Relaxed surfaces of BaLaPd2 (P21/m)

Miller indices refer to the conventional cell with roughly a = 6.1 Å, b = 4.7 Å, c = 8.4 Å, beta = 109.2°. A slab's termination, or an adsorbate's site, needn't be the most stable one. Unless it was free, the lattice is the bulk crystal's, which may come from another functional.

A (100) slab (6 Ba, 6 La and 12 Pd atoms), relaxed in r2SCAN:
24
Lattice="4.6497 0 0 0 8.4128 0 0 0 30.4699" pbc="T T F"
Ba 1.162 3.195 7.762
La 1.162 7.403 8.005
Pd 3.487 5.614 8.619
Pd 3.487 0.768 8.653
Pd 1.162 5.558 10.322
Pd 1.162 0.814 10.459
Ba 3.487 3.145 10.988
La 3.487 7.406 11.08
La 1.162 1.006 13.667
Ba 1.162 5.24 13.68
Pd 3.487 7.605 14.219
Pd 3.487 2.807 14.384
Pd 1.162 7.611 16.086
Pd 1.162 2.813 16.251
La 3.487 0.999 16.802
Ba 3.487 5.178 16.789
La 1.162 3.012 19.39
Ba 1.162 7.273 19.482
Pd 3.487 1.191 20.011
Pd 3.487 4.86 20.148
Pd 1.162 1.237 21.817
Pd 1.162 4.804 21.85
La 3.487 3.015 22.465
Ba 3.487 7.223 22.708

A (001) slab (4 Ba, 4 La and 8 Pd atoms), relaxed in r2SCAN:
16
Lattice="4.6497 0 0 0 6.105 0 0 0 30.5925" pbc="T T F"
Ba 3.487 5.739 7.98
Pd 3.487 2.854 9.456
Pd 1.162 4.674 9.898
La 1.162 1.572 10.772
La 3.487 4.539 11.853
Pd 3.487 1.51 12.7
Pd 1.162 3.256 13.328
Ba 1.162 0.221 14.751
Ba 3.487 3.12 15.842
Pd 3.487 0.086 17.264
Pd 1.162 1.831 17.892
La 1.162 4.908 18.74
La 3.487 1.769 19.821
Pd 3.487 4.773 20.694
Pd 1.162 0.488 21.137
Ba 1.162 3.708 22.613

A (011) slab (6 Ba, 6 La and 12 Pd atoms), relaxed in r2SCAN:
24
Lattice="6.105 0 0 -2.7633 9.2065 0 0 0 27.222" pbc="T T F"
Pd 5.069 1.464 8.433
La 1.859 1.317 8.582
Ba 3.008 7.216 8.61
Pd 3.296 3.403 9.663
Pd 0.061 8.073 9.724
Ba 0.158 4.658 10.091
La 4.639 0.986 11.13
Pd 1.565 1.766 11.443
Pd 1.9 7.348 11.827
La -1.188 8.112 12.38
Ba 3.101 4.467 12.773
Pd 0.125 5.682 13.429
Pd 3.217 1.177 13.793
Ba 0.241 2.391 14.449
La 1.767 7.953 14.842
Pd -1.322 8.717 15.395
Pd 1.776 5.093 15.78
La -1.297 5.872 16.092
Ba 3.184 2.2 17.131
Pd 0.517 7.991 17.498
Pd 0.046 3.455 17.559
La 1.482 5.541 18.64
Ba -2.429 8.849 18.612
Pd 4.378 5.394 18.789

A (11-2) slab (8 Ba, 8 La and 16 Pd atoms), relaxed in r2SCAN:
32
Lattice="7.6741 0 0 -0.1587 9.7929 0 0 0 26.1605" pbc="T T F"
Ba 3.159 4.209 8.062
Pd 0.725 6.602 8.293
La 6.935 9.103 8.417
Pd 4.651 1.134 8.484
Ba 7.058 3.39 8.875
Pd 5.526 6.528 9.006
La 3.119 8.324 8.982
Pd 1.795 1.091 9.274
Pd 5.599 8.751 10.947
Pd 1.82 3.354 11.144
La 4.243 1.544 11.292
Ba 0.327 6.417 11.29
La 0.495 0.722 11.923
Ba 4.277 5.571 11.891
Pd 2.791 8.687 11.899
Pd 6.743 3.307 12.19
Pd 2.97 1.017 13.971
La 1.545 3.602 14.238
Pd 6.764 5.43 14.261
Ba 5.278 8.546 14.27
La 5.47 2.78 14.868
Ba 1.554 7.7 14.871
Pd 0.219 0.971 15.016
Pd 3.956 5.366 15.213
Pd 0.244 3.233 16.886
La 6.436 5.793 17.178
Pd 4.029 7.589 17.154
Ba 2.655 0.934 17.286
Pd 5.063 3.19 17.676
La 2.619 5.014 17.744
Pd 1.155 7.515 17.867
Ba 6.554 0.115 18.099

A (10-1) slab (6 Ba, 6 La and 12 Pd atoms), relaxed in r2SCAN:
24
Lattice="4.6497 0 0 0 8.6201 0 0 0 31.0058" pbc="T T F"
Ba 3.487 3.645 7.926
Pd 3.487 6.769 8.329
La 1.162 8.431 8.751
Pd 1.162 5.455 9.349
Pd 3.487 0.796 10.29
La 3.487 6.394 11.161
Ba 1.162 2.99 11.451
Pd 1.162 8.16 11.842
Pd 3.487 4.387 13.569
Ba 3.487 0.91 13.78
La 1.162 6.123 14.347
Pd 1.162 3.155 14.929
Pd 3.487 6.985 16.077
La 3.487 4.017 16.658
Ba 1.162 0.61 17.226
Pd 1.162 5.753 17.437
Pd 3.487 1.98 19.164
Ba 3.487 7.15 19.555
La 1.162 3.746 19.845
Pd 1.162 0.724 20.715
Pd 3.487 4.685 21.656
La 3.487 1.709 22.255
Pd 1.162 3.371 22.677
Ba 1.162 6.495 23.08

A (014) slab (12 Ba, 12 La and 24 Pd atoms), relaxed in r2SCAN:
48
Lattice="6.105 0 0 -2.7633 20.2252 0 0 0 28.4896" pbc="T T F"
Ba 2.819 20.083 8.051
Pd 4.564 2.668 9.258
Pd 2.738 0.334 9.48
La 4.543 5.508 9.745
La 1.493 2.983 9.796
Ba 2.964 15.713 9.808
Pd 3.31 7.939 10.35
Pd 1.393 5.789 10.532
Pd 1.834 18.534 10.689
Pd 0.057 16.235 11.196
Ba 0.243 8.8 11.263
Ba 3.186 11.481 11.492
La -1.261 18.852 11.536
La 4.49 1.13 11.717
Pd 3.328 3.936 11.926
Pd 1.488 1.526 12.365
Pd 1.892 14.323 12.469
Pd 0.134 11.947 12.811
Ba 0.237 4.52 13.267
Ba 3.166 7.102 13.299
La -1.202 14.651 13.333
La 1.731 17.212 13.452
Pd 0.405 19.874 13.977
Pd 1.902 10.088 14.201
Pd -1.324 17.534 14.289
Pd 0.174 7.749 14.512
La -1.152 10.411 15.038
Ba 0.176 0.295 15.191
Ba 3.104 2.878 15.223
La 1.78 12.972 15.157
Pd 0.444 15.676 15.678
Pd -1.314 13.3 16.021
Pd 1.854 5.872 16.125
Pd 0.013 3.461 16.564
La 4.957 6.268 16.773
La 1.839 8.771 16.954
Ba 3.498 16.142 16.997
Ba 0.335 18.823 17.226
Pd 0.521 11.388 17.294
Pd 4.85 9.089 17.801
Pd 1.949 1.608 17.958
Pd 3.374 19.684 18.139
La 4.904 1.89 18.745
La 1.849 4.415 18.694
Ba 3.719 11.91 18.682
Pd 0.604 7.064 19.009
Pd 4.883 4.729 19.231
Ba 3.865 7.54 20.438

A (20-1) slab (8 Ba, 8 La and 16 Pd atoms), relaxed in r2SCAN:
32
Lattice="4.6497 0 0 0 15.9026 0 0 0 28.1784" pbc="T T F"
La 1.162 8.541 8.242
Pd 3.487 6.841 8.392
Ba 3.487 3.734 9.057
Ba 1.162 12.508 9.431
Pd 3.487 9.934 9.484
Pd 1.162 5.95 9.795
Pd 3.487 14.403 11.049
La 1.162 0.421 11.094
La 3.487 7.414 11.188
Pd 1.162 9.35 11.197
Pd 3.487 1.905 12.202
Ba 3.487 11.302 12.469
Ba 1.162 4.339 12.62
Pd 1.162 13.779 12.645
La 3.487 15.234 13.948
Pd 1.162 1.227 14.021
Pd 3.487 6.392 14.157
La 1.162 8.287 14.231
Pd 3.487 9.742 15.533
Ba 3.487 3.279 15.559
Ba 1.162 12.219 15.71
Pd 1.162 5.713 15.976
La 1.162 0.204 16.99
Pd 3.487 14.171 16.982
La 3.487 7.197 17.084
Pd 1.162 9.117 17.13
Pd 3.487 1.668 18.384
Ba 3.487 11.013 18.748
Pd 1.162 13.587 18.695
Ba 1.162 3.884 19.121
Pd 1.162 0.777 19.786
La 3.487 14.979 19.936

A (101) slab (6 Ba, 6 La and 12 Pd atoms), relaxed in r2SCAN:
24
Lattice="4.6497 0 0 0 11.9074 0 0 0 27.198" pbc="T T F"
La 1.162 8.859 8.297
Pd 3.487 10.566 8.295
Ba 3.487 1.713 8.636
Pd 3.487 7.668 9.692
Pd 1.162 11.647 9.678
Ba 1.162 5.187 10.11
La 3.487 10.36 11.126
Pd 1.162 8.401 11.254
Pd 3.487 3.388 11.821
La 1.162 1.537 12.198
Ba 3.487 6.622 12.886
Pd 1.162 4.299 13.488
Pd 3.487 0.248 13.71
Ba 1.162 9.832 14.312
La 3.487 3.01 15
Pd 1.162 1.159 15.377
Pd 3.487 8.054 15.944
La 1.162 6.095 16.072
Ba 3.487 11.267 17.088
Pd 3.487 4.807 17.52
Pd 1.162 8.787 17.506
Ba 1.162 2.834 18.562
Pd 1.162 5.889 18.903
La 3.487 7.595 18.901

A (30-2) slab (12 Ba, 12 La and 24 Pd atoms), relaxed in r2SCAN:
48
Lattice="4.6497 0 0 0 24.1583 0 0 0 29.374" pbc="T T F"
Pd 3.487 6.918 8.462
La 1.162 8.608 8.505
Ba 3.487 3.777 8.77
Pd 1.162 5.862 9.76
Pd 3.487 9.837 9.899
Ba 1.162 12.395 10.138
Pd 3.487 22.675 10.308
La 1.162 0.242 10.377
Ba 3.487 19.519 10.605
La 3.487 7.145 11.31
Pd 1.162 9.052 11.538
Pd 1.162 21.625 11.603
Pd 3.487 1.546 11.682
Pd 3.487 14.079 11.967
La 1.162 15.979 12.227
Ba 1.162 3.918 12.381
Ba 3.487 10.837 13.023
La 3.487 22.942 13.142
Pd 1.162 0.679 13.412
Pd 1.162 13.272 13.481
Pd 3.487 17.305 13.507
Pd 3.487 5.762 14.146
Ba 1.162 19.687 14.212
La 1.162 7.628 14.432
La 3.487 14.549 14.942
Ba 3.487 2.49 15.162
Pd 1.162 16.415 15.228
Pd 1.162 4.872 15.867
Pd 3.487 8.905 15.893
Pd 3.487 21.498 15.962
La 1.162 23.393 16.232
Ba 1.162 11.34 16.351
Ba 3.487 18.259 16.993
La 3.487 6.198 17.147
Pd 1.162 8.098 17.407
Pd 1.162 20.631 17.692
Pd 3.487 0.552 17.771
Pd 3.487 13.125 17.836
La 1.162 15.032 18.064
Ba 1.162 2.658 18.769
La 3.487 21.935 18.997
Pd 1.162 23.66 19.066
Ba 3.487 9.782 19.236
Pd 1.162 12.34 19.475
Pd 3.487 16.314 19.613
Ba 1.162 18.4 20.604
La 3.487 13.568 20.869
Pd 1.162 15.259 20.912

A (102) slab (8 Ba, 8 La and 16 Pd atoms), relaxed in r2SCAN with the first 10 atoms held:
32
Lattice="4.6497 0 0 0 16.9511 0 0 0 28.1019" pbc="T T F"
Pd 1.162 4.723 12.139
Pd 3.487 0.67 13.102
Pd 3.487 8.833 13.624
La 3.487 3.765 13.768
Ba 3.487 12.193 13.785
La 1.162 7.02 14.334
Ba 1.162 15.543 14.317
Pd 1.162 1.953 14.478
Pd 1.162 10.116 15
Pd 3.487 6.063 15.963
Ba 3.487 1.304 8.102
Pd 3.487 15.058 8.277
La 1.162 13.339 8.717
Pd 1.162 16.392 9.342
Pd 3.487 12.461 10.369
Pd 3.487 3.285 10.829
Ba 3.487 6.411 10.753
La 3.487 15.389 11.072
Ba 1.162 10.141 11.434
La 1.162 1.626 11.45
Pd 1.162 13.5 11.699
Pd 3.487 14.236 16.403
Ba 3.487 0.644 16.668
La 3.487 9.159 16.652
La 1.162 12.348 17.03
Ba 1.162 4.374 17.349
Pd 1.162 7.501 17.273
Pd 1.162 15.276 17.733
Pd 3.487 11.345 18.76
La 3.487 14.397 19.385
Pd 1.162 12.678 19.825
Ba 1.162 9.482 20

A (012) slab (8 Ba, 8 La and 16 Pd atoms), relaxed in r2SCAN:
32
Lattice="6.105 0 0 -2.7633 12.2319 0 0 0 26.3663" pbc="T T F"
Ba -0.25 2.323 8.225
Pd 3.28 10.733 8.255
La -1.551 8.236 8.383
Pd 4.595 5.338 8.642
Ba 0.188 11.852 8.869
La 1.535 5.818 9.137
Pd 1.385 8.739 9.055
Pd 2.831 3.093 9.459
Pd 3.312 7.387 10.915
Pd 4.646 1.673 11.291
Ba 3.132 10.827 11.319
La 4.53 4.638 11.435
La 1.56 2.222 12.016
Pd 1.505 5.235 11.997
Ba 0.218 8.357 12.02
Pd 0.143 11.82 12.313
Pd 3.199 3.947 14.053
Ba 3.124 7.41 14.346
La 4.545 1.313 14.351
Pd 1.837 10.532 14.369
La -1.189 11.129 14.931
Ba 0.21 4.94 15.047
Pd 1.459 1.862 15.075
Pd 0.03 8.38 15.451
Pd 3.274 0.442 16.907
La 1.807 9.949 17.229
Pd 1.957 7.028 17.312
Ba 3.154 3.915 17.497
Pd -1.253 10.429 17.725
La -1.213 7.531 17.983
Ba 0.25 1.212 18.141
Pd 0.062 5.034 18.112

A (013) slab (10 Ba, 10 La and 20 Pd atoms), relaxed in r2SCAN:
40
Lattice="6.105 0 0 -2.7633 16.0536 0 0 0 27.5026" pbc="T T F"
Ba 2.802 15.561 7.976
Pd 4.561 2.408 8.897
La 4.54 5.281 9.094
Pd 2.726 0.116 9.368
La 1.491 2.779 9.405
Pd 3.292 7.759 9.44
Pd 1.384 5.649 9.852
Ba 3.166 11.363 10.14
Ba 0.215 8.707 10.259
Pd 1.858 14.276 10.769
Pd 3.328 3.951 11.426
La 4.507 1.133 11.506
Pd 0.127 11.969 11.452
La -1.222 14.664 11.572
Pd 1.501 1.597 12.102
Ba 3.145 7.259 12.467
Ba 0.23 4.684 12.696
Pd 1.898 10.323 13.047
Pd 0.157 8.055 13.603
La 1.767 13.282 13.648
La -1.189 10.745 13.855
Pd 0.421 15.972 13.899
Pd -1.32 13.704 14.456
Ba 3.112 3.289 14.807
Ba 0.196 0.714 15.036
Pd 1.841 6.376 15.4
La 1.801 9.363 15.931
La -1.166 6.841 15.997
Pd 0.014 4.022 16.077
Pd 0.451 12.057 16.051
Pd -1.28 9.751 16.734
Ba 0.363 15.32 17.244
Ba 3.517 12.664 17.363
Pd 1.958 2.324 17.651
Pd 0.05 0.214 18.063
La 1.85 5.194 18.097
Pd 0.616 7.858 18.134
La 4.907 2.692 18.409
Pd 4.886 5.565 18.606
Ba 3.882 8.466 19.526
